Relaxed structures from a DFT study of gaseous SnFCl; name: chlorofluorotin

They can include metastable forms and fragments. An ion may have rearranged or come apart. Learned potentials proposed many of the starting structures.

The neutral form of SnFCl (1 Cl, 1 F and 1 Sn atoms, singlet), relaxed in ωB97X-D3(BJ):
3
pbc="F F F"
Sn -0.808 0.502 0.093
F 0.435 0.631 -1.385
Cl 0.373 -1.133 1.292

The cation of SnFCl (1 Cl, 1 F and 1 Sn atoms, charge +1, doublet), relaxed in ωB97X-D3(BJ):
3
pbc="F F F"
Sn -0.576 0.437 0.033
F 0.42 0.678 -1.536
Cl 0.157 -1.116 1.503

The anion of SnFCl (1 Cl, 1 F and 1 Sn atoms, charge -1, doublet), relaxed in ωB97X-D3(BJ):
3
pbc="F F F"
Sn -0.868 0.474 0.235
F 0.223 0.786 -1.432
Cl 0.644 -1.26 1.198
